Relaxed structures: Co3Sc on amorphous HfO2

The learned potential PET-MAD made the oxide and the electrode by melting and quenching. DFT then relaxed the atoms toward forces of 0.1 eV/Å.

A periodic stack of oxide and electrode (Co62Hf42O84Sc21), relaxed in r2SCAN:
209
Lattice="10.5 0 0 0 10.5 0 0 0 24.6886" pbc="T T T"
Hf 7.192 7.218 0.05
Hf 4.825 0.156 0.077
O 3.106 1.197 0.069
O 7.475 2.916 0.104
Hf 9.317 4.121 0.069
Hf 0.174 8.607 0.359
O 7.679 5.286 0.463
Hf 1.043 1.131 0.628
O 1.375 6.904 0.69
O 9.816 10.415 1.039
O 9.792 2.375 1.057
Hf 8.104 1.079 1.235
O 0.97 4.517 1.23
O 1.694 9.7 1.196
O 5.951 1.129 1.59
O 4.426 9.475 1.685
O 5.665 4.266 1.967
O 7.054 7.124 2.064
O 9.39 4.899 2.247
O 9.939 7.701 2.169
O 7.57 9.779 2.322
O 1.442 2.019 2.382
Hf 0.824 6.133 2.601
Hf 7.444 5.122 2.712
O 7.827 2.802 2.778
Hf 2.695 9.274 2.906
Hf 10.205 3.124 3
Hf 5.577 2.588 3.135
O 2.209 7.439 3.164
Hf 5.721 10.053 3.243
O 4.11 1.066 3.327
Hf 8.366 8.219 3.382
O 1.322 4.133 3.781
O 9.632 1.427 4.017
Hf 2.506 2.12 4.032
O 1.732 0.103 4.128
O 6.547 1.097 4.2
O 4.06 3.444 4.216
O 8.11 6.341 4.17
O 4.215 9.014 4.269
O 6.673 4.093 4.535
O 6.725 8.739 4.663
O 9.359 3.907 4.829
O 0.401 6.277 4.849
O 9.439 9.041 4.986
Hf 7.946 2.321 5.051
Hf 0.192 0.313 5.471
O 1.256 2.259 5.643
Hf 0.866 4.454 5.837
O 5.59 6.121 5.76
Hf 4.931 8.014 5.809
Hf 7.938 5.281 5.943
Hf 4.793 4.165 6.023
O 8.497 0.631 6.15
O 5.865 2.433 6.215
O 2.847 5.001 6.16
Hf 10.48 7.58 6.282
O 1.197 9.185 6.26
O 8.399 7.275 6.543
Hf 7.739 9.27 6.575
O 5.688 9.623 6.839
O 8.132 3.313 6.994
O 3.573 8.027 7.271
Sc 5.074 1.093 7.365
Co 0.982 1.986 7.65
Co 5.976 5.927 7.739
Co 9.646 4.33 7.797
Sc 2.868 6.154 7.879
Sc 8.698 1.467 7.983
Sc 2.109 9.42 8.071
Co 3.243 2.996 8.172
Co 0.422 6.393 8.552
Sc 8.213 6.827 8.626
Co 1.225 4.158 8.858
Sc 5.419 8.703 8.897
Sc 7.169 3.824 8.963
Co 4.681 4.667 9.017
Co 10.203 8.57 9.014
Co 8.154 9.576 9.172
Co 0.056 0.279 9.422
Co 6.322 0.857 9.52
Co 10.171 2.617 9.563
Co 3.702 0.436 9.666
Co 1.956 1.99 9.865
Co 4.677 2.476 9.957
Co 9.687 4.871 10.03
Co 5.986 6.253 10.153
Co 2.943 4.141 10.437
Co 3.703 6.44 10.396
Co 1.438 8.131 10.53
Co 8.505 1.136 10.556
Co 3.517 8.918 10.691
Co 1.404 5.837 10.766
Co 9.752 7.022 10.847
Co 1.778 10.478 11.009
Co 7.55 7.768 11.077
Co 7.061 9.958 11.175
Co 6.537 2.297 11.392
Co 0.82 3.663 11.372
Co 7.805 5.411 11.386
Co 8.856 3.197 11.472
Co 0.071 1.487 11.648
Co 5.233 7.903 11.677
Sc 9.783 9.423 11.871
Sc 4.966 0.207 12.135
Sc 4.89 4.57 12.13
Co 9.903 5.246 12.435
Sc 2.725 2.231 12.519
Co 3.228 6.916 12.555
Co 0.804 7.169 12.671
Co 7.338 3.752 13.072
Co 1.983 4.979 13.104
Co 6.426 6.362 13.076
Sc 7.948 1.034 13.248
Co 6.837 8.82 13.19
Sc 2.422 9.256 13.211
Co 8.731 7.325 13.253
Co 0.775 0.626 13.588
Co 5.564 2.319 13.88
Sc 10.23 3.168 14.013
Co 4.649 8.269 14.016
Co 8.141 5.353 14.422
Co 0.031 5.986 14.511
Co 0.061 8.612 14.455
Co 3.78 0.571 14.692
Co 4.02 5.914 14.658
Co 3.677 3.551 14.759
Co 5.879 4.486 14.898
Co 2.101 7.135 14.881
Co 8.3 9.285 14.857
Co 5.878 10.136 14.945
Co 1.966 2.029 15.089
Co 9.829 0.771 15.263
Co 7.741 3.041 15.386
Co 1.573 4.502 15.433
Sc 6.329 7.226 15.687
Co 8.86 7.224 15.7
Co 1.769 10.223 15.687
Co 7.613 0.885 15.808
Sc 5.105 2.057 16.417
Sc 3.643 8.594 16.49
Co 0.564 6.944 16.596
Sc 9.454 4.76 16.672
Hf 10.075 9.394 16.871
Sc 0.471 2.056 17.233
Sc 2.944 5.069 17.153
O 6.13 7.916 17.662
Sc 7.013 9.878 17.738
O 7.673 4.906 18.182
O 5.627 2.402 18.343
Hf 7.676 2.887 18.337
O 9.778 3.368 18.326
O 10.091 6.123 18.294
Hf 8.135 6.887 18.26
O 0.11 0.291 18.373
O 2.088 1.934 18.437
O 3.501 8.722 18.513
O 8.736 8.91 18.558
Hf 2.205 10.328 18.735
O 7.935 0.939 19.121
O 5.814 9.956 19.346
O 2.345 4.695 19.389
Hf 0.082 4.813 19.737
Hf 5.162 8.126 19.735
O 3.634 0.737 19.85
O 6.838 6.894 19.823
Hf 9.418 10.263 19.961
Hf 5.568 1.37 20.106
Hf 2.597 2.654 20.235
O 1.026 9.848 20.435
O 7.093 3.17 20.496
O 0.542 2.953 20.639
O 8.981 5.406 20.81
O 0.805 6.367 20.946
Hf 6.913 5.276 21.116
O 4.864 6.112 21.11
O 4.386 2.688 21.244
Hf 2.803 5.955 21.164
O 3.304 8.132 21.158
O 8.9 8.705 21.281
O 5.918 8.6 21.603
O 9.056 0.808 21.697
O 6.455 0.645 21.779
O 2.196 1.366 21.896
O 2.46 4.196 22.091
Hf 9.663 6.949 22.195
Hf 1.951 9.556 22.216
Hf 0.17 1.918 22.33
O 7.637 6.569 22.632
Hf 7.501 9.554 22.552
O 6.443 4.169 22.749
Hf 7.292 2.27 22.756
Hf 4.613 7.741 22.907
O 9.171 3.122 22.96
O 0.733 8.183 23.013
O 2.944 6.529 23.125
Hf 3.368 2.589 23.19
O 3.656 9.485 23.4
O 0.662 0.18 23.462
O 10.309 5.504 23.579
O 5.279 2.064 23.774
O 1.196 2.817 23.924
O 7.645 0.525 24.026
O 8.828 8.267 24.036
O 6.101 8.9 24.096
Hf 1.804 5.214 24.24
O 5.426 6.334 24.25
O 3.66 4.161 24.474
Hf 5.708 4.279 24.62

A periodic stack of oxide and electrode (Co62Hf42O84Sc21), relaxed in r2SCAN:
209
Lattice="10.5 0 0 0 10.5 0 0 0 24.9724" pbc="T T T"
O 3.355 3.77 0.036
O 6.594 4.773 0.102
O 9.748 10.469 0.15
O 1.75 5.952 0.281
Hf 2.957 1.761 0.396
O 8.784 3.212 0.353
Hf 6.842 2.757 0.707
O 4.595 8.501 0.804
Hf 5.888 10.18 0.752
Hf 6.182 6.858 0.942
O 4.415 5.779 0.986
O 1.893 8.598 0.957
O 7.37 8.839 1.049
O 4.744 2.135 1.444
O 10.205 5.1 1.413
Hf 0.034 3.166 1.647
O 9.959 7.946 1.596
Hf 0.402 9.841 1.723
O 2.579 0.52 1.945
O 7.891 6.053 1.888
Hf 0.886 6.623 2.011
O 7.103 1.218 2.18
O 2.101 3.124 2.186
Hf 4.042 4.084 2.169
O 0.202 1.333 2.608
O 6.169 3.69 2.593
O 2.798 7.117 2.566
Hf 3.408 9.122 2.618
O 5.152 10.2 2.583
O 6.024 7.569 2.846
O 9.155 9.914 2.799
Hf 8.249 8.055 2.951
O 8.941 3.187 3.061
Hf 8.708 1.2 3.523
Hf 5.445 1.473 3.525
O 1.454 9.59 3.58
Hf 7.63 4.693 3.768
O 4.266 5.228 3.795
O 1.171 5.595 3.825
Hf 2.147 1.448 3.896
O 3.896 2.832 3.973
O 9.922 7.743 4.298
O 7.537 6.603 4.398
O 3.969 8.351 4.38
O 3.885 0.464 4.491
Hf 2.916 6.562 4.512
O 7.395 9.104 4.542
O 7.003 1.311 4.808
O 0.937 2.686 4.99
Hf 5.833 7.784 4.964
O 9.206 4.96 5.066
O 9.503 0.658 5.323
O 6.47 4.222 5.337
Hf 0.602 9.142 5.468
Hf 4.526 4.155 5.629
Hf 0.574 4.546 5.616
O 1.842 0.379 5.813
O 1.84 7.69 5.877
O 2.574 4.938 5.988
O 4.522 6.448 5.982
Hf 8.918 6.919 5.969
Hf 7.703 10.345 6.175
O 5.618 9.5 6.342
O 9.257 8.894 6.428
O 4.472 2.226 6.545
Hf 3.864 0.244 6.678
Sc 0.307 1.514 6.74
O 7.061 7.063 6.791
Sc 2.914 6.742 7.502
Co 2.098 4.08 7.92
Sc 7.594 5.098 7.998
Co 10.483 5.976 8.021
Sc 6.113 8.307 8.178
Co 9.773 9.659 8.165
Sc 4.786 2.765 8.523
Co 10.219 3.769 8.484
Co 7.785 0.183 8.736
Co 1.414 10.283 8.767
Co 1.403 2.111 8.958
Co 1.013 7.933 8.982
Co 3.543 9.042 8.985
Co 9.108 7.572 9.211
Co 4.86 6.033 9.318
Co 9.656 1.538 9.355
Co 3.365 0.895 9.517
Co 5.547 0.123 9.624
Co 1.67 5.424 9.71
Co 7.033 2.01 9.799
Co 6.359 4.28 10.002
Co 7.147 6.507 10.063
Co 2.86 3.403 10.171
Co 8.568 3.667 10.326
Co 9.747 5.626 10.332
Co 3.078 7.125 10.277
Co 7.651 9.137 10.38
Sc 10.152 9.784 10.829
Co 2.256 9.284 10.956
Co 1.712 1.066 11.248
Co 4.827 2.253 11.177
Sc 0.466 3.294 11.239
Co 0.819 7.224 11.179
Sc 5.486 8.197 11.177
Co 8.638 1.407 11.523
Sc 4.504 5.022 11.571
Co 4.113 10.461 11.584
Co 8.925 7.533 11.652
Co 6.499 0.463 11.751
Co 6.875 2.927 12.114
Co 1.989 5.272 12.052
Sc 7.601 5.435 12.379
Co 2.974 2.837 12.584
Co 10.246 5.597 12.687
Sc 3.054 7.636 12.939
Co 9.135 3.441 13.072
Co 0.284 8.347 13.166
Sc 7.875 9.419 13.29
Sc 10.263 1.039 13.496
Co 5.138 1.446 13.481
Co 4.986 9.584 13.545
Co 5.38 3.842 13.639
Sc 2.56 0.232 13.758
Co 1.109 3.718 13.933
Co 7.597 1.71 14.016
Co 3.35 5.048 14.1
Co 9.122 7.114 14.191
Co 1.275 6.16 14.345
Sc 5.807 7.007 14.485
Co 7.488 4.103 14.73
Co 3.544 2.883 14.872
Co 9.713 4.921 14.979
Co 1.751 8.304 15.066
Co 9.718 2.655 15.305
Co 10.154 9.316 15.271
Co 6.136 10.306 15.262
Co 5.869 2.401 15.494
Co 3.905 8.879 15.457
Co 1.547 2.089 15.693
Co 3.431 6.628 15.706
Co 5.243 4.817 15.813
Co 7.961 8.514 15.81
Co 8.224 0.409 15.855
Co 7.78 6.153 15.894
Co 10.391 0.749 16.389
Sc 3.986 0.894 16.441
Sc 0.08 7.045 16.522
Sc 1.935 4.446 16.588
Co 1.753 9.98 16.602
Sc 7.946 3.033 16.988
Sc 5.852 8.618 17.297
Sc 9.193 9.289 18.005
O 2.902 0.654 18.177
Hf 1.193 1.924 18.459
O 7.344 4.212 18.505
O 10.036 7.306 18.536
Hf 8.172 6.181 18.6
O 1.685 3.972 18.73
O 7.404 8.133 18.763
O 5.421 9.895 19.032
O 9.932 1.947 19.392
Hf 0.942 5.912 19.53
Hf 4.028 0.645 19.816
O 4.704 2.857 19.873
O 9.589 5.242 19.958
O 9.01 9.834 20.044
Hf 6.349 4.039 20.22
O 3.025 5.827 20.151
O 2.262 1.851 20.301
O 7.008 5.969 20.294
Hf 6.802 9.123 20.389
Hf 2.931 3.714 20.659
O 3.155 9.44 20.72
Hf 8.855 1.26 20.876
O 1.135 7.523 20.89
O 7.843 3.055 21.032
O 6.856 0.575 21.078
O 5.355 7.875 21.198
Hf 3.324 7.442 21.343
O 1.106 4.544 21.457
Hf 10.167 8.762 21.578
O 8.08 8.082 21.737
O 4.337 0.918 21.842
Hf 9.512 4.294 21.754
O 5.352 4.93 21.835
O 0.873 10.394 22.013
O 9.983 2.393 22.241
Hf 6.729 6.647 22.344
O 3.157 3.406 22.618
Hf 2.867 10.315 22.625
O 8.937 0.052 22.651
O 7.969 5.084 22.782
Hf 6.022 0.916 22.959
O 3.043 5.987 23.08
O 3.087 8.462 23.163
O 10.096 8.248 23.42
O 6.438 9.476 23.516
Hf 0.033 1.022 23.608
O 10.258 4.995 23.584
O 5.853 2.808 23.741
Hf 1.713 4.543 23.652
Hf 4.823 4.579 23.739
O 5.308 6.693 23.851
Hf 8.402 9.082 24.144
O 1.85 0.456 24.252
O 4.368 0.491 24.348
O 7.777 7.081 24.318
O 7.14 0.963 24.72
O 0.926 2.694 24.761
Hf 3.226 7.277 24.835
Hf 8.673 5.288 24.874

A periodic stack of oxide and electrode (Co62Hf42O84Sc21), relaxed in r2SCAN:
209
Lattice="10.5 0 0 0 10.5 0 0 0 24.6251" pbc="T T T"
Hf 1.365 0.353 0.072
O 5.346 3.627 0.106
O 0.554 9.011 0.403
O 3.092 7.48 0.501
O 8.716 0.591 0.609
Hf 4.705 5.65 0.57
O 7.332 9.022 0.593
O 9.307 7.189 0.714
Hf 7.869 3.65 0.846
O 6.985 5.436 0.816
Hf 1.053 7.27 1.223
Hf 3.889 2.652 1.274
O 5.277 1.093 1.375
Hf 7.434 7.282 1.475
O 2.662 10.275 1.6
O 1.895 3.388 1.681
Hf 4.151 8.933 1.812
O 5.386 7.24 1.86
O 0.489 0.752 1.957
O 9.626 3.264 2.033
O 7.265 2.354 2.242
O 4.29 4.518 2.197
Hf 9.126 1.233 2.568
O 0.978 6.024 2.901
O 0.066 8.338 2.919
O 2.641 8.102 3.058
Hf 0.686 4.009 3.219
Hf 1.294 9.922 3.239
O 7.613 10.422 3.234
Hf 5.996 1.218 3.375
O 4.058 2.232 3.425
O 7.923 7.359 3.393
O 4.902 9.888 3.436
O 6.662 4.932 3.778
Hf 4.679 4.178 4.153
O 9.511 4.966 4.242
Hf 9.848 6.978 4.219
O 10.037 0.049 4.316
O 0.927 2.35 4.349
O 2.502 4.502 4.305
O 8.651 2.15 4.466
Hf 2.554 6.579 4.542
O 2.581 0.085 4.643
O 4.576 6.144 4.721
O 6.154 2.834 4.835
Hf 6.509 6.703 4.752
Hf 7.952 9.82 5.139
Hf 7.917 3.906 5.21
O 6.251 8.58 5.344
Hf 2.667 1.999 5.368
Hf 4.457 9.649 5.427
O 6.256 0.516 5.494
O 0.847 6.935 5.52
O 8.946 8.132 5.681
Hf 10.113 1.638 5.82
O 3.295 8.118 5.803
O 4.037 3.329 6.054
O 7.335 5.746 6.242
O 9.526 3.429 6.495
O 3.958 0.724 6.668
O 8.976 0.169 6.764
Hf 5.585 2.126 6.782
O 1.368 1.799 6.872
Co 1.126 6.139 7.26
Sc 3.051 7.458 7.723
Sc 9.562 8.57 7.693
Co 3.174 4.753 7.842
Sc 9.578 4.688 8.089
Sc 6.294 5.691 8.11
Co 6.989 3.345 8.535
Sc 8.411 0.937 8.658
Sc 3.93 10.474 8.659
Sc 1.499 2.301 8.94
Co 4.688 3.435 9.019
Co 5.075 8.038 9.218
Co 1.429 5.146 9.305
Co 0.658 7.488 9.277
Co 7.127 9.139 9.486
Co 5.969 1.37 9.577
Co 1.014 9.978 9.695
Co 3.995 5.961 9.792
Co 8.629 7.286 9.921
Co 8.039 4.88 10.113
Co 2.792 8.479 10.116
Co 10.078 3.403 10.324
Co 3.712 1.894 10.425
Co 9.359 9.423 10.406
Co 7.9 2.593 10.525
Co 10.164 5.76 10.543
Co 6.487 6.746 10.552
Co 2.867 4.025 10.683
Co 5.251 9.756 10.766
Co 9.955 1.199 11.012
Co 7.579 0.392 11.243
Sc 5.713 4.319 11.182
Co 2.036 6.571 11.177
Co 3.074 10.399 11.29
Co 4.512 7.545 11.631
Co 1.668 1.938 11.652
Co 0.815 10.05 11.986
Sc 5.451 1.47 12.236
Co 8.25 5.711 12.312
Sc 7.118 8.471 12.315
Sc 0.848 4.479 12.434
Co 3.653 5.52 12.48
Sc 10.207 7.59 12.511
Co 2.489 8.474 12.596
Co 3.463 3.171 12.891
Co 9.055 10.245 12.861
Sc 8.262 2.706 13.056
Co 6.078 6.092 13.202
Co 4.746 9.579 13.269
Co 0.09 1.393 13.423
Sc 2.74 0.612 13.713
Co 5.485 3.913 14.002
Co 1.832 6.67 13.956
Co 6.885 0.103 14.065
Co 4.248 7.362 14.06
Co 1.477 2.947 14.239
Co 9.792 5.386 14.279
Co 0.391 9.423 14.36
Co 8.004 6.796 14.506
Co 3.413 4.959 14.671
Co 5.234 1.677 14.754
Co 8.513 8.984 14.787
Co 7.685 4.506 14.865
Co 6.173 8.402 14.945
Co 2.55 8.793 14.91
Co 9.005 0.857 15.089
Co 9.881 3.103 15.251
Co 1.228 4.973 15.427
Co 3.217 2.495 15.475
Co 5.823 6.002 15.571
Co 7.21 2.459 15.773
Sc 0.025 7.327 16.132
Sc 4.508 10.223 16.182
Sc 0.983 0.629 16.251
Co 7.184 0.193 16.409
Sc 3.481 6.963 16.522
Co 1.32 3.146 16.738
Sc 4.756 3.699 16.828
Co 9.578 4.968 16.858
Co 9.238 9.776 16.912
Co 7.182 4.836 17.115
Sc 7.2 7.757 17.129
Sc 8.978 2.384 17.723
O 1.671 7.27 17.676
O 3.665 5.404 18.03
O 1.718 0.215 18.081
O 4.433 0.114 18.193
Hf 1.646 5.208 18.222
O 9.375 8.199 18.184
O 5.397 7.7 18.641
Hf 0.934 8.934 18.646
O 4.515 2.774 18.669
O 1.534 3.091 18.72
Hf 5.466 5.713 18.904
Hf 2.908 1.542 18.974
Hf 6.096 1.526 19.112
O 9.654 4.004 19.24
O 8.248 1.513 19.413
Hf 8.489 9.902 19.456
Hf 9.204 6.573 19.574
Hf 4.616 9.261 19.764
O 6.49 10.146 19.789
O 7.247 5.651 20.088
O 0.449 7.408 20.138
O 2.573 9.034 20.064
O 1.968 5.045 20.306
O 10.382 9.865 20.271
O 7.979 7.987 20.424
O 4.245 0.778 20.519
Hf 0.7 3.431 20.649
Hf 8.096 3.801 20.564
O 6.443 2.67 20.848
O 1.898 1.783 20.878
O 4.784 5.716 20.883
O 9.545 5.354 21.353
O 9.482 2.621 21.605
O 5.166 8.447 21.623
Hf 1.018 8.777 21.645
Hf 6.52 6.806 21.726
Hf 3.067 5.268 22.016
O 3.989 3.34 22.112
Hf 3.392 1.368 22.259
O 2.443 7.224 22.284
O 1.392 4.014 22.471
O 7.198 4.734 22.459
Hf 5.881 3.184 22.742
O 10.224 7.741 22.771
O 2.581 9.948 22.9
O 7.899 10.326 22.945
O 5.287 1.183 23.036
O 10.486 10.322 23.016
Hf 9.204 1.456 23.199
O 7.791 7.273 23.228
Hf 3.9 8.272 23.224
Hf 9.338 5.927 23.268
O 5.044 6.519 23.361
O 7.418 2.304 23.94
Hf 9.121 8.964 24.027
O 0.331 2.013 24.207
O 9.392 4.11 24.196
O 3.082 4.815 24.236
O 2.854 1.848 24.297
Hf 6.507 0.284 24.449
Hf 1.158 3.884 24.444
O 0.669 5.845 24.501
O 4.895 9.41 24.567

A periodic stack of oxide and electrode (Co62Hf42O84Sc21), relaxed in r2SCAN:
209
Lattice="10.5 0 0 0 10.5 0 0 0 24.5737" pbc="T T T"
Hf 3.487 9.099 0.113
Hf 8.619 9.926 0.163
Hf 0.684 1.563 0.328
Hf 5.958 1.947 0.337
Hf 8.447 4.506 0.394
O 2.259 0.271 0.546
O 10.107 8.534 0.502
Hf 6.136 7.065 0.719
O 4.913 0.15 0.906
O 10.297 5.518 0.937
O 9.859 2.963 1.151
O 2.388 5.407 1.164
O 7.203 8.773 1.2
O 7.557 0.916 1.298
O 1.956 7.936 1.358
O 1.956 2.842 1.516
O 7.763 6.068 1.609
O 4.479 8.104 1.601
O 10.012 0.306 1.772
O 4.735 2.632 1.842
O 7.333 3.41 1.938
O 5.147 5.72 1.914
Hf 3.367 1.066 2.236
Hf 0.887 4.528 2.354
Hf 0.412 8.99 2.394
Hf 3.395 6.621 2.547
Hf 6.408 10.051 2.595
Hf 8.856 2.027 2.692
O 2.014 10.124 3.008
Hf 5.543 4.063 3.112
O 9.609 4.317 3.432
O 9.774 7.51 3.374
O 4.674 0.057 3.476
O 1.586 6.003 3.533
Hf 8.493 5.955 3.492
O 7.76 0.676 3.752
O 3.698 4.634 3.762
O 6.371 8.564 3.812
O 2.788 1.929 3.957
O 10.323 1.803 4.179
O 6.677 5.319 4.225
O 3.746 7.46 4.359
O 10.423 9.663 4.398
O 5.469 2.813 4.741
Hf 1.563 0.428 4.871
Hf 4.853 9.151 5.043
Hf 9 0.405 5.427
Hf 3.497 3.203 5.38
Hf 2.636 6.111 5.523
O 8.501 6.383 5.501
O 1.664 4.31 5.601
Hf 9.862 7.91 5.581
O 3.064 9.916 5.762
O 8.393 2.396 5.892
O 1.389 7.647 5.904
O 8.307 9.106 5.864
O 6.017 0.108 6.041
Hf 10.495 2.972 6.135
O 1.874 1.951 6.238
O 4.418 5.145 6.185
Hf 6.522 5.965 6.208
O 5.743 7.834 6.373
Hf 6.394 2.07 6.534
O 4.37 2.531 7.168
O 6.664 4.177 7.171
Co 0.301 0.599 7.392
Sc 2.316 8.907 7.38
Sc 6.985 9.254 7.386
Co 1.545 4.655 7.647
Co 0.603 6.91 7.686
Co 8.743 1.618 7.881
Co 4.784 7.503 8.13
Co 10.089 9.043 8.102
Sc 2.555 1.867 8.168
Sc 4.7 4.482 8.287
Co 9.016 6.962 8.561
Co 10.477 3.001 8.719
Sc 8.05 4.349 8.729
Co 2.746 6.372 8.734
Co 5.103 1.648 8.825
Co 6.889 6.802 9.171
Co 7.159 0.774 9.278
Co 5.369 9.568 9.287
Co 0.158 5.369 9.359
Co 1.364 10.055 9.415
Co 9.595 0.211 9.648
Co 1.954 3.862 9.806
Co 3.53 0.222 9.946
Co 3.264 8.356 9.864
Co 8.833 2.282 10.309
Co 6.489 2.961 10.327
Co 4.994 6.947 10.418
Sc 0.667 7.781 10.361
Sc 7.999 8.862 10.404
Co 3.747 2.644 10.553
Co 6.364 5.127 10.798
Sc 1.099 1.499 10.89
Co 8.993 6.12 10.857
Co 5.534 0.987 11.015
Co 10.412 3.862 11.096
Sc 3.349 5.298 11.079
Co 2.27 9.606 11.621
Sc 5.12 9.112 11.732
Co 7.676 1.02 11.835
Co 10.206 9.844 11.858
Co 7.198 6.995 12.023
Co 3.507 0.99 12.197
Sc 8.244 3.99 12.396
Co 3.168 7.441 12.533
Co 9.806 1.553 12.843
Sc 5.223 3.267 12.772
Sc 0.687 5.818 12.846
Co 5.19 6.163 12.787
Co 9.331 7.673 12.787
Sc 2.01 3.102 13.125
Co 7.989 9.653 13.112
Co 5.762 0.646 13.348
Co 1.264 8.484 13.372
Co 1.408 0.478 13.522
Co 3.291 5.336 13.794
Co 3.421 9.489 13.77
Co 7.47 6.099 14.141
Co 7.834 1.649 14.24
Sc 6.079 8.273 14.321
Co 10.024 9.627 14.292
Co 3.636 1.224 14.401
Co 10.083 3.282 14.358
Co 9.644 5.486 14.836
Co 7.793 3.924 14.98
Co 5.535 5.176 14.976
Co 8.574 7.844 15.126
Co 5.866 2.718 15.17
Co 0.423 7.372 15.165
Co 1.397 4.676 15.311
Co 3.636 3.666 15.371
Co 10 1.112 15.459
Sc 3.141 7.064 15.502
Co 8.057 10.147 15.523
Co 5.982 0.355 15.558
Co 1.746 2.246 15.62
Co 4.407 9.289 15.798
Sc 1.954 10.099 16.068
Co 4.278 1.629 16.444
Co 5.76 7.235 16.5
Sc 8.483 5.965 17.008
Hf 9.766 9.038 17.052
Sc 7.426 2.101 17.214
Sc 10.456 2.997 17.229
Sc 4.949 4.534 17.556
O 8.826 3.949 17.979
O 9.91 7.141 18.061
O 2.35 10.195 18.146
O 4.731 1.012 18.215
Hf 4.315 9.545 18.272
Hf 2.65 1.745 18.399
O 6.305 3.384 18.602
O 6.95 5.963 18.557
O 4.19 5.967 18.827
O 6.168 8.688 18.771
O 7.282 1.042 18.906
O 0.674 1.914 18.878
O 3.675 3.454 18.864
O 9.488 9.97 18.87
Hf 7.816 4.427 19.656
Hf 7.626 9.768 19.818
Hf 5.544 1.929 19.901
Hf 5.605 7.003 19.894
Hf 10.482 7.076 19.924
O 3.879 8.461 20.094
Hf 0.026 0.588 20.305
O 3.578 1.127 20.307
Hf 3.267 4.83 20.316
O 0.889 8.799 20.445
O 9.529 5.229 20.512
O 1.515 5.812 20.496
O 8.758 7.934 20.468
O 6.038 0.249 20.92
O 7.189 3.046 21.089
O 2.075 3.354 21.141
O 6.969 5.719 21.113
O 8.744 0.321 21.25
O 10.041 2.463 21.213
O 6.475 8.252 21.316
O 4.639 3.279 21.374
O 4.534 5.919 21.416
Hf 2.56 9.106 21.466
O 1.546 0.403 21.691
Hf 0.394 4.309 21.825
Hf 3.071 1.795 22.123
Hf 8.159 7.122 22.205
Hf 8.454 2.079 22.43
Hf 5.812 4.601 22.473
Hf 5.957 9.664 22.626
O 10.072 6.759 22.749
O 3.906 10.211 22.756
O 9.375 3.904 23.193
O 7.903 8.795 23.25
O 1.659 5.174 23.299
O 2.242 8.146 23.251
O 6.944 0.733 23.443
O 1.614 2.593 23.467
O 7.193 5.943 23.729
O 9.648 0.937 23.753
O 4.227 2.352 23.791
O 7.025 3.304 23.805
O 5.158 8.172 23.8
O 4.594 5.005 23.96
Hf 0.875 6.87 24.294
Hf 2.941 4.008 24.409
